Relaxed structures from a DFT study of Cu(cod) adsorbed on Cu(111)

They can include metastable forms and reference structures, such as a clean host or a free molecule. Learned potentials proposed many of the starting structures, and made any amorphous part.

A slab (C8Cu65H12), relaxed in rev-vdW-DF2 with the first 32 atoms held:
85
Lattice="10.2041 0 0 -5.102 8.837 0 0 0 25" pbc="T T F"
Cu 1.276 0.736 6
Cu 3.826 0.736 6
Cu 6.378 0.736 6
Cu 8.929 0.736 6
Cu 0 2.946 6
Cu 2.551 2.946 6
Cu 5.102 2.946 6
Cu 7.653 2.946 6
Cu -1.276 5.155 6
Cu 1.275 5.155 6
Cu 3.826 5.155 6
Cu 6.378 5.155 6
Cu -2.551 7.364 6
Cu 0 7.364 6
Cu 2.551 7.364 6
Cu 5.102 7.364 6
Cu 0 0 8.083
Cu 2.551 0 8.083
Cu 5.102 0 8.083
Cu 7.653 0 8.083
Cu -1.276 2.209 8.083
Cu 1.275 2.209 8.083
Cu 3.826 2.209 8.083
Cu 6.378 2.209 8.083
Cu -2.551 4.418 8.083
Cu 0 4.418 8.083
Cu 2.551 4.418 8.083
Cu 5.102 4.418 8.083
Cu -3.827 6.628 8.083
Cu -1.276 6.628 8.083
Cu 1.276 6.628 8.083
Cu 3.826 6.628 8.083
Cu 2.517 1.496 10.135
Cu 5.073 1.497 10.144
Cu 7.622 1.498 10.147
Cu 6.348 3.705 10.149
Cu -3.861 8.116 10.14
Cu -1.308 8.116 10.137
Cu -0.031 1.492 10.151
Cu -1.307 3.705 10.158
Cu 1.246 3.701 10.163
Cu 3.79 3.699 10.162
Cu -2.586 5.915 10.16
Cu -0.033 5.91 10.16
Cu 2.518 5.909 10.159
Cu 5.069 5.908 10.154
Cu 1.24 8.12 10.159
Cu 3.792 8.12 10.154
Cu 1.224 0.762 12.205
Cu 3.815 0.776 12.174
Cu 6.352 0.765 12.208
Cu 8.884 0.76 12.211
Cu -0.042 2.971 12.226
Cu 2.511 2.953 12.247
Cu 5.073 2.979 12.216
Cu 7.615 2.973 12.226
Cu -1.316 5.181 12.229
Cu 1.236 5.176 12.229
Cu 3.785 5.173 12.233
Cu 6.336 5.179 12.223
Cu -2.592 7.387 12.231
Cu -0.048 7.39 12.23
Cu 2.508 7.386 12.228
Cu 5.055 7.38 12.207
Cu 2.607 0.163 14.149
H 0.089 0.185 14.901
H 5.139 0.173 14.914
H 4.026 2.225 15.178
H -3.904 6.97 15.189
C 0.932 0.175 15.604
C 4.295 0.189 15.615
H 0.869 2.288 15.655
H -0.741 6.913 15.688
C 3.664 1.389 15.787
C -3.541 7.812 15.789
C 1.162 1.47 16.335
C -1.042 7.737 16.357
C 2.613 1.718 16.819
C -2.497 7.49 16.831
H 2.702 2.785 17.073
H -2.587 6.423 17.09
H 0.475 1.537 17.2
H -0.363 7.682 17.229
H 2.807 1.161 17.746
H -2.698 8.05 17.753

A slab (C8Cu65H12), relaxed in rev-vdW-DF2 with the first 32 atoms held:
85
Lattice="10.2041 0 0 -5.102 8.837 0 0 0 25" pbc="T T F"
Cu 1.276 0.736 6
Cu 3.826 0.736 6
Cu 6.378 0.736 6
Cu 8.929 0.736 6
Cu 0 2.946 6
Cu 2.551 2.946 6
Cu 5.102 2.946 6
Cu 7.653 2.946 6
Cu -1.276 5.155 6
Cu 1.275 5.155 6
Cu 3.826 5.155 6
Cu 6.378 5.155 6
Cu -2.551 7.364 6
Cu 0 7.364 6
Cu 2.551 7.364 6
Cu 5.102 7.364 6
Cu 0 0 8.083
Cu 2.551 0 8.083
Cu 5.102 0 8.083
Cu 7.653 0 8.083
Cu -1.276 2.209 8.083
Cu 1.275 2.209 8.083
Cu 3.826 2.209 8.083
Cu 6.378 2.209 8.083
Cu -2.551 4.418 8.083
Cu 0 4.418 8.083
Cu 2.551 4.418 8.083
Cu 5.102 4.418 8.083
Cu -3.827 6.628 8.083
Cu -1.276 6.628 8.083
Cu 1.276 6.628 8.083
Cu 3.826 6.628 8.083
Cu 1.241 3.697 10.137
Cu 3.795 3.699 10.137
Cu -2.585 5.916 10.148
Cu -0.035 5.911 10.143
Cu 2.521 5.914 10.136
Cu -0.034 1.492 10.158
Cu 2.516 1.496 10.158
Cu 5.07 1.489 10.155
Cu 7.622 1.491 10.158
Cu -1.304 3.7 10.159
Cu 6.347 3.702 10.155
Cu 5.069 5.913 10.152
Cu -3.862 8.123 10.154
Cu -1.312 8.122 10.15
Cu 1.248 8.116 10.161
Cu 3.792 8.119 10.16
Cu 1.236 0.762 12.23
Cu 3.786 0.761 12.218
Cu 6.343 0.753 12.227
Cu 8.892 0.756 12.233
Cu -0.032 2.97 12.232
Cu 2.513 2.97 12.224
Cu 5.07 2.965 12.206
Cu 7.619 2.966 12.228
Cu -1.326 5.181 12.21
Cu 1.211 5.19 12.179
Cu 3.805 5.184 12.201
Cu 6.345 5.18 12.213
Cu -2.593 7.391 12.226
Cu -0.048 7.396 12.21
Cu 2.515 7.371 12.244
Cu 5.067 7.392 12.227
Cu 2.451 4.594 14.146
H 4.272 2.845 14.903
H 0.611 6.329 14.906
H 0.006 4.076 15.184
H 4.881 5.099 15.173
C 3.67 3.437 15.603
C 1.217 5.74 15.605
H 2.267 1.857 15.673
H 2.624 7.318 15.661
C 0.849 4.436 15.787
C 4.038 4.742 15.777
C 2.615 2.661 16.344
C 2.278 6.518 16.338
C 1.389 3.48 16.822
C 3.504 5.701 16.814
H 0.592 2.766 17.081
H 4.303 6.414 17.068
H 3.071 2.151 17.214
H 1.825 7.034 17.206
H 1.631 4.023 17.747
H 3.267 5.16 17.74

A slab (C8Cu65H12), relaxed in rev-vdW-DF2 with the first 32 atoms held:
85
Lattice="10.2041 0 0 -5.102 8.837 0 0 0 25" pbc="T T F"
Cu 1.276 0.736 6
Cu 3.826 0.736 6
Cu 6.378 0.736 6
Cu 8.929 0.736 6
Cu 0 2.946 6
Cu 2.551 2.946 6
Cu 5.102 2.946 6
Cu 7.653 2.946 6
Cu -1.276 5.155 6
Cu 1.275 5.155 6
Cu 3.826 5.155 6
Cu 6.378 5.155 6
Cu -2.551 7.364 6
Cu 0 7.364 6
Cu 2.551 7.364 6
Cu 5.102 7.364 6
Cu 0 0 8.083
Cu 2.551 0 8.083
Cu 5.102 0 8.083
Cu 7.653 0 8.083
Cu -1.276 2.209 8.083
Cu 1.275 2.209 8.083
Cu 3.826 2.209 8.083
Cu 6.378 2.209 8.083
Cu -2.551 4.418 8.083
Cu 0 4.418 8.083
Cu 2.551 4.418 8.083
Cu 5.102 4.418 8.083
Cu -3.827 6.628 8.083
Cu -1.276 6.628 8.083
Cu 1.276 6.628 8.083
Cu 3.826 6.628 8.083
Cu 5.069 1.495 10.139
Cu -1.306 3.698 10.147
Cu 1.242 3.698 10.15
Cu -0.035 5.906 10.146
Cu -1.312 8.119 10.138
Cu 1.247 8.12 10.135
Cu -0.032 1.49 10.158
Cu 2.523 1.489 10.158
Cu 7.621 1.495 10.153
Cu 3.792 3.704 10.155
Cu 6.347 3.702 10.155
Cu -2.583 5.914 10.16
Cu 2.517 5.915 10.161
Cu 5.07 5.912 10.159
Cu -3.86 8.118 10.161
Cu 3.792 8.12 10.162
Cu 1.24 0.76 12.228
Cu 3.79 0.758 12.228
Cu 6.352 0.773 12.202
Cu 8.894 0.762 12.227
Cu -0.038 2.967 12.227
Cu 2.513 2.968 12.218
Cu 5.064 2.978 12.206
Cu 7.618 2.976 12.217
Cu -1.318 5.165 12.214
Cu 1.238 5.165 12.21
Cu 3.785 5.183 12.229
Cu 6.34 5.181 12.233
Cu -2.585 7.391 12.233
Cu -0.042 7.359 12.179
Cu 2.498 7.398 12.243
Cu 5.061 7.389 12.23
Cu 0.062 8.727 14.149
H 4.462 2.315 14.898
H 0.737 6.296 14.918
H 6.739 1.807 15.181
H -1.538 6.808 15.191
C 4.703 1.509 15.603
C 0.496 7.106 15.618
H 2.652 1.001 15.664
H 2.548 7.615 15.681
C 6.029 1.23 15.785
C -0.829 7.386 15.795
C 3.521 0.938 16.34
C 1.676 7.683 16.354
C 6.624 0.314 16.826
C -1.428 8.312 16.826
H 7.627 0.688 17.084
H -2.431 7.94 17.084
H 3.277 1.584 17.206
H 1.917 7.045 17.225
H 6.032 0.357 17.75
H -0.838 8.278 17.752

A slab (C8Cu65H12), relaxed in rev-vdW-DF2 with the first 32 atoms held:
85
Lattice="10.2041 0 0 -5.102 8.837 0 0 0 25" pbc="T T F"
Cu 1.276 0.736 6
Cu 3.826 0.736 6
Cu 6.378 0.736 6
Cu 8.929 0.736 6
Cu 0 2.946 6
Cu 2.551 2.946 6
Cu 5.102 2.946 6
Cu 7.653 2.946 6
Cu -1.276 5.155 6
Cu 1.275 5.155 6
Cu 3.826 5.155 6
Cu 6.378 5.155 6
Cu -2.551 7.364 6
Cu 0 7.364 6
Cu 2.551 7.364 6
Cu 5.102 7.364 6
Cu 0 0 8.083
Cu 2.551 0 8.083
Cu 5.102 0 8.083
Cu 7.653 0 8.083
Cu -1.276 2.209 8.083
Cu 1.275 2.209 8.083
Cu 3.826 2.209 8.083
Cu 6.378 2.209 8.083
Cu -2.551 4.418 8.083
Cu 0 4.418 8.083
Cu 2.551 4.418 8.083
Cu 5.102 4.418 8.083
Cu -3.827 6.628 8.083
Cu -1.276 6.628 8.083
Cu 1.276 6.628 8.083
Cu 3.826 6.628 8.083
Cu -0.03 1.495 10.136
Cu 5.068 1.497 10.149
Cu 7.619 1.493 10.143
Cu 6.341 3.703 10.15
Cu -3.857 8.118 10.138
Cu 3.793 8.116 10.137
Cu 2.518 1.494 10.153
Cu -1.303 3.698 10.16
Cu 1.242 3.701 10.16
Cu 3.792 3.704 10.154
Cu -2.583 5.907 10.155
Cu -0.03 5.91 10.158
Cu 2.518 5.911 10.159
Cu 5.067 5.915 10.157
Cu -1.305 8.121 10.155
Cu 1.247 8.118 10.16
Cu 1.253 0.764 12.206
Cu 3.793 0.761 12.215
Cu 6.328 0.763 12.211
Cu 8.866 0.772 12.181
Cu -0.035 2.953 12.242
Cu 2.516 2.973 12.228
Cu 5.061 2.972 12.226
Cu 7.606 2.977 12.21
Cu -1.309 5.172 12.227
Cu 1.24 5.175 12.233
Cu 3.788 5.18 12.23
Cu 6.338 5.178 12.217
Cu -2.582 7.383 12.206
Cu -0.033 7.385 12.228
Cu 2.521 7.39 12.234
Cu 5.066 7.387 12.223
Cu 10.094 0.155 14.15
H 8.34 1.976 14.914
H -3.483 7.159 14.906
H 2.335 0.544 15.183
H 2.527 8.589 15.182
C 8.913 1.357 15.615
C -4.056 7.777 15.608
H 0.183 2.871 15.689
H 4.673 6.264 15.677
C 8.483 0.071 15.79
C 1.477 0.225 15.786
C 5.057 7.051 16.348
C -0.199 2.08 16.356
C 0.989 1.204 16.827
C 3.871 7.926 16.826
H 1.82 1.878 17.085
H 3.041 7.251 17.082
H -0.629 2.606 17.23
H 5.489 6.52 17.219
H 0.727 0.671 17.751
H 4.137 8.455 17.751

A slab (C8Cu65H12), relaxed in rev-vdW-DF2 with the first 32 atoms held:
85
Lattice="10.2041 0 0 -5.102 8.837 0 0 0 25" pbc="T T F"
Cu 1.276 0.736 6
Cu 3.826 0.736 6
Cu 6.378 0.736 6
Cu 8.929 0.736 6
Cu 0 2.946 6
Cu 2.551 2.946 6
Cu 5.102 2.946 6
Cu 7.653 2.946 6
Cu -1.276 5.155 6
Cu 1.275 5.155 6
Cu 3.826 5.155 6
Cu 6.378 5.155 6
Cu -2.551 7.364 6
Cu 0 7.364 6
Cu 2.551 7.364 6
Cu 5.102 7.364 6
Cu 0 0 8.083
Cu 2.551 0 8.083
Cu 5.102 0 8.083
Cu 7.653 0 8.083
Cu -1.276 2.209 8.083
Cu 1.275 2.209 8.083
Cu 3.826 2.209 8.083
Cu 6.378 2.209 8.083
Cu -2.551 4.418 8.083
Cu 0 4.418 8.083
Cu 2.551 4.418 8.083
Cu 5.102 4.418 8.083
Cu -3.827 6.628 8.083
Cu -1.276 6.628 8.083
Cu 1.276 6.628 8.083
Cu 3.826 6.628 8.083
Cu 5.066 1.486 10.143
Cu 3.789 3.702 10.146
Cu 6.347 3.7 10.129
Cu -2.579 5.916 10.144
Cu 5.065 5.913 10.145
Cu -1.303 8.117 10.146
Cu -0.034 1.493 10.159
Cu 2.518 1.492 10.156
Cu 7.618 1.497 10.158
Cu -1.313 3.701 10.159
Cu 1.238 3.702 10.158
Cu -0.031 5.907 10.159
Cu 2.525 5.906 10.167
Cu -3.859 8.12 10.154
Cu 1.245 8.117 10.155
Cu 3.789 8.123 10.154
Cu 3.781 0.749 12.213
Cu 6.338 0.748 12.213
Cu 1.233 0.761 12.231
Cu 8.885 0.764 12.226
Cu 5.046 2.946 12.18
Cu -0.046 2.969 12.229
Cu 2.506 2.966 12.219
Cu 7.599 2.978 12.249
Cu -1.31 5.181 12.227
Cu 1.242 5.175 12.23
Cu 6.349 5.203 12.177
Cu -2.585 7.399 12.211
Cu -0.038 7.385 12.228
Cu 2.517 7.382 12.229
Cu 5.06 7.396 12.208
Cu 3.806 5.164 12.257
Cu 6.093 3.856 14.15
H 6.247 1.334 14.916
H 5.964 6.384 14.9
H 4.136 2.326 15.173
H -2.135 5.387 15.195
C 6.185 2.181 15.612
H 3.902 5.494 15.644
C 6.015 5.542 15.602
H 8.298 2.24 15.681
C 4.95 2.744 15.778
C 7.246 4.98 15.794
C 4.731 5.241 16.328
C 7.458 2.488 16.352
C 4.556 3.778 16.807
C 7.619 3.952 16.834
H 3.493 3.632 17.052
H -1.527 4.101 17.102
H 7.555 1.808 17.22
H 4.625 5.922 17.194
H 5.113 3.613 17.739
H 7.041 4.117 17.753
